Relaxed surfaces of SiAlTe (R-3m)

Miller indices refer to the conventional cell with roughly a = 4.0 Å, c = 34.9 Å. A slab's termination, or an adsorbate's site, needn't be the most stable one. Unless it was free, the lattice is the bulk crystal's, which may come from another functional.

A (0001) slab (2 Al, 2 Si and 2 Te atoms), relaxed in r2SCAN+rVV10:
6
Lattice="3.9935 0 0 -1.9968 3.4585 0 0 0 22.4308" pbc="T T F"
Te 0 0 7.13
Al 1.997 1.153 8.42
Si 1.997 1.153 10.849
Si 0 2.306 11.582
Al 0 2.306 14.011
Te 0 0 15.301

A (0001) slab (4 Al, 4 Si and 4 Te atoms), relaxed in r2SCAN+rVV10 with the first 8 atoms held:
12
Lattice="3.9935 0 0 -1.9968 3.4585 0 0 0 34.2758" pbc="T T F"
Si 1.997 1.153 10.849
Si 0 2.306 11.582
Al 0 2.306 14.011
Te 0 0 15.301
Te 0 2.306 18.975
Al 0 0 20.265
Si 0 0 22.694
Si 1.997 1.153 23.427
Te 0 0 7.13
Al 1.997 1.153 8.42
Al 1.997 1.153 25.856
Te 0 2.306 27.146
